Relaxed point defects in UNi2Si2 (I4/mmm)

Each is one defect in a periodic cell, named by the atoms that it adds and removes. Nearby atoms may have rearranged, and its site needn't be the most stable one. Unless it was free, the lattice is the bulk crystal's, which may come from another functional.

One interstitial H atom (HNi8Si8U4, net moment 0.1 μB), relaxed in r2SCAN with the lattice free:
21
Lattice="4.0154 4.0279 -0.0052 -8.0308 0 0.0105 20.065 0 9.2858" pbc="T T T"
U 0.012 4.023 0.02
U 4.038 4.023 0.018
Si -1.982 2.004 1.224
Si 2.033 2.014 1.218
Ni 2.005 4.023 2.32
Ni 5.99 4.023 2.318
Ni 0.033 2.004 2.373
Ni 4.048 2.014 2.368
Si 3.956 4.023 3.477
Si 8.083 4.023 3.46
H 6.265 4.023 3.866
U 6.017 1.983 4.711
U 10.032 2.035 4.705
Si 12.053 4.023 5.869
Si 16.066 4.023 5.874
Ni 12.048 2.01 6.997
Ni 16.064 2.008 6.992
Ni 14.058 4.023 6.999
Ni 18.076 4.023 6.997
Si 14.058 2.011 8.132
Si 18.073 2.007 8.126
